Relaxed point defects in BaBiO3 (P21/c)

Each is one defect in a periodic cell, named by the atoms that it adds and removes. Nearby atoms may have rearranged, and its site needn't be the most stable one. Unless it was free, the lattice is the bulk crystal's, which may come from another functional.

O in place of one Bi atom (Ba16Bi15O49, charge -3), loosely relaxed in r2SCAN:
80
Lattice="-6.1705 6.1545 8.6741 6.1705 6.1545 -8.6741 -6.2286 6.1545 -8.7002" pbc="T T T"
O -2.218 13.679 -13.56
O -1.64 10.567 -13.297
Ba -2.782 12.323 -11.174
Ba 0.043 9.499 -11.007
O -2.694 9.202 -10.924
O -0.22 12.174 -10.649
O -4.532 11.009 -9.137
O -4.878 7.781 -9.028
O 1.274 7.818 -9.007
O -4.891 13.954 -8.982
Bi -3.141 9.268 -8.688
Bi -6.194 12.289 -8.705
Bi -3.112 15.341 -8.73
O 4.529 7.428 -8.355
O -1.674 7.464 -8.368
O -1.377 10.693 -8.294
O -1.558 13.696 -8.35
O -5.841 6.065 -6.71
Ba 3.164 5.813 -6.582
O 0.419 6.167 -6.588
Ba -0.09 9.053 -6.567
O -5.776 12.419 -6.616
O -3.543 9.351 -6.462
Ba -3.098 12.234 -6.539
O -3.452 15.373 -6.476
Ba -3.239 6.03 -6.409
O 2.544 9.506 -6.423
Ba -6.181 15.508 -6.387
Ba -6.228 8.725 -6.263
O -1.732 7.599 -4.767
O -1.473 4.424 -4.658
O -1.474 10.607 -4.686
O -1.742 13.749 -4.666
O -7.691 10.526 -4.648
O -7.947 13.707 -4.572
Bi -3.064 9.242 -4.373
Bi -6.179 12.258 -4.37
Bi -0.016 6.173 -4.322
Bi 2.945 9.349 -4.334
Bi -9.316 15.339 -4.347
O -4.45 4.57 -4.176
O 1.689 4.637 -4.075
O -7.177 7.463 -4.146
O -4.558 7.867 -4.124
O 1.255 8.068 -4.118
O -4.69 13.941 -4.058
O -4.427 10.862 -4.028
Ba -3.367 6.209 -2.363
O -8.903 9.04 -2.319
Ba -6.173 9.144 -2.279
O -2.653 9.181 -2.264
O -2.689 2.993 -2.244
Ba 0.027 3.221 -2.13
O -0.519 6.089 -2.077
Ba 0.015 9.305 -2.086
O -6.549 12.175 -2.108
O -0.491 12.266 -2.101
Ba -3.19 12.415 -2.148
Ba -9.242 12.472 -2.109
O -10.761 10.915 -0.431
O -4.496 4.773 -0.262
O -4.806 7.763 -0.309
O -4.538 10.944 -0.23
Bi -3.065 3.081 0.04
Bi -3.062 9.151 -0.038
Bi -6.194 12.296 -0.014
Bi 0.02 12.281 -0.031
Bi -6.143 6.119 0.052
O -1.303 10.607 0.237
O -1.582 7.505 0.315
O -7.532 10.659 0.27
O -1.235 4.446 0.381
Ba -2.969 6.089 2.146
O -5.681 6.251 2.11
Ba -6.209 9.171 2.131
O -3.49 9.134 2.248
Bi -9.251 9.199 4.32
Bi -6.164 6.169 4.362
O -4.404 4.848 4.841
O -4.688 7.839 4.757

O in place of one Bi atom (Ba16Bi15O49, charge -5), loosely relaxed in r2SCAN:
80
Lattice="-6.1705 6.1545 8.6741 6.1705 6.1545 -8.6741 -6.2286 6.1545 -8.7002" pbc="T T T"
O -1.787 13.6 -13.274
O -1.311 10.536 -13.225
Bi -3.174 9.239 -12.985
Bi -0.084 12.284 -12.997
Ba -0.008 9.343 -10.907
O -0.511 12.251 -10.927
Ba -3.24 12.456 -10.91
O -2.702 9.147 -10.716
O 1.35 7.968 -9.019
O -4.394 10.911 -8.957
O -4.74 14.02 -9.047
O -4.583 7.895 -8.705
Bi -0.035 6.149 -8.613
Bi -3.076 9.271 -8.608
Bi 3.029 9.257 -8.649
O 4.329 7.675 -8.429
O -1.433 10.573 -8.298
O -1.785 13.702 -8.346
O -1.74 7.624 -8.239
Ba 3.344 5.947 -6.636
Ba -3.35 6.046 -6.64
O 0.62 6.273 -6.557
Ba -6.28 8.861 -6.601
O 2.577 9.349 -6.564
O -3.611 15.3 -6.581
Ba -6.267 15.354 -6.581
Ba -0.064 9.007 -6.456
O -3.579 9.461 -6.539
Ba -3.213 12.232 -6.521
O -6.01 6.117 -6.36
O -5.856 12.493 -6.425
O -1.497 4.497 -4.921
O -1.651 13.671 -4.872
O -1.855 7.492 -4.802
O -1.323 10.689 -4.785
O -7.435 10.579 -4.735
O -7.901 13.586 -4.615
Bi -3.076 9.232 -4.369
Bi -6.235 12.299 -4.353
Bi -0.01 6.139 -4.34
Bi 3.016 9.243 -4.274
O 1.904 4.911 -4.19
O -4.936 7.817 -4.095
O -4.589 4.818 -4.019
O -4.548 11.042 -3.994
O -4.927 13.948 -3.989
O 1.253 8.033 -3.825
O -0.797 12.377 -2.466
Ba -3.069 6.241 -2.252
O -6.644 12.213 -2.272
Ba -6.15 9.404 -2.244
O -2.747 3.057 -2.075
O -0.472 5.724 -2.138
O -2.648 9.111 -2.102
O -8.793 9.173 -2.094
Ba -3.332 12.491 -2.089
Ba -9.425 12.47 -2.018
Ba 0.065 9.765 -1.884
Ba -0.061 2.756 -1.791
O -4.391 4.789 -0.359
O -4.743 7.87 -0.429
O -4.455 10.796 -0.309
O -10.485 10.808 -0.18
Bi -0.015 6.096 -0.055
Bi -6.162 6.162 -0.016
Bi -9.256 9.191 0.008
Bi -3.087 9.17 -0.024
O -1.792 7.486 0.234
O -7.602 10.502 0.348
O -1.519 10.464 0.293
O -1.447 4.394 0.427
O -3.465 9.149 2.092
Ba -2.914 6.005 2.2
O -5.559 6.328 2.151
Ba -6.164 9.191 2.156
Bi -6.173 6.2 4.161
Bi -9.236 9.245 4.272
O -4.497 4.956 4.695
O -4.975 7.892 4.702
O -5.865 6.236 7.125

O in place of one Bi atom (Ba16Bi15O49, charge -7), loosely relaxed in r2SCAN:
80
Lattice="-6.1705 6.1545 8.6741 6.1705 6.1545 -8.6741 -6.2286 6.1545 -8.7002" pbc="T T T"
O -1.797 13.502 -13.341
O -1.338 10.54 -13.224
Bi -0.08 12.245 -12.965
Ba -3.253 12.523 -10.992
O -2.708 9.025 -10.88
Ba -0.081 9.315 -10.857
O -0.573 12.2 -10.899
O -5.235 8.262 -9.199
O -4.811 14.038 -9.131
O 1.273 8.017 -8.989
O -4.199 11.233 -8.986
Bi 2.998 9.218 -8.675
Bi -6.12 12.278 -8.669
Bi -0.012 12.261 -8.675
Bi -3.124 15.332 -8.699
Bi -3.133 9.304 -8.599
O -1.783 13.724 -8.375
O -4.622 7.284 -8.329
O 4.113 7.521 -8.342
O -1.283 10.529 -8.26
O -1.687 7.47 -8.093
Ba -6.35 8.659 -6.769
Ba -6.288 15.425 -6.713
Ba 3.231 5.845 -6.584
Ba -3.256 5.916 -6.581
O 2.522 9.377 -6.586
O -5.706 12.65 -6.56
O -3.582 15.298 -6.599
Ba -0.085 8.967 -6.467
O -3.851 9.651 -6.456
Ba -3.125 12.255 -6.515
O 0.542 6.118 -6.44
O -5.937 5.972 -6.304
O -7.524 10.425 -4.939
O -1.741 7.332 -4.785
O -7.94 13.68 -4.818
O -1.273 4.434 -4.673
O -1.323 10.655 -4.733
O -1.62 13.662 -4.673
Bi -0.026 6.155 -4.392
Bi -3.193 9.282 -4.38
Bi -6.237 12.275 -4.331
Bi -9.286 15.309 -4.344
Bi -3.194 15.326 -4.309
O 1.638 4.87 -4.041
O -4.966 7.783 -4.02
O 1.153 7.889 -4.014
O -4.562 4.813 -3.914
O -4.818 13.986 -3.822
O -4.384 10.933 -3.687
Ba -0.096 3.256 -2.356
O -0.31 12.218 -2.358
O -0.427 6.027 -2.304
Ba -3.059 6.294 -2.22
Ba -6.161 9.4 -2.184
O -2.694 2.986 -2.095
O -2.574 9.036 -2.144
O -8.831 9.131 -2.112
Ba 0.047 9.543 -2.052
O -7.018 12.204 -2.149
Ba -2.893 12.371 -1.949
Ba -9.733 12.518 -1.945
O -4.688 7.832 -0.486
O -4.381 4.789 -0.401
O -4.472 10.745 -0.382
O -10.631 10.706 -0.22
Bi -3.083 9.174 -0.081
Bi -6.292 12.301 -0.05
O -1.557 10.556 0.171
O -1.502 4.355 0.279
O -1.734 7.561 0.266
O -7.658 10.496 0.402
O -3.511 9.208 2.001
Ba -2.965 6.032 2.13
O -5.673 6.289 2.223
Ba -6.172 9.144 2.166
Bi -3.053 3.104 4.274
Bi -6.165 6.142 4.286
O -4.453 4.881 4.613
O -4.919 7.843 4.587
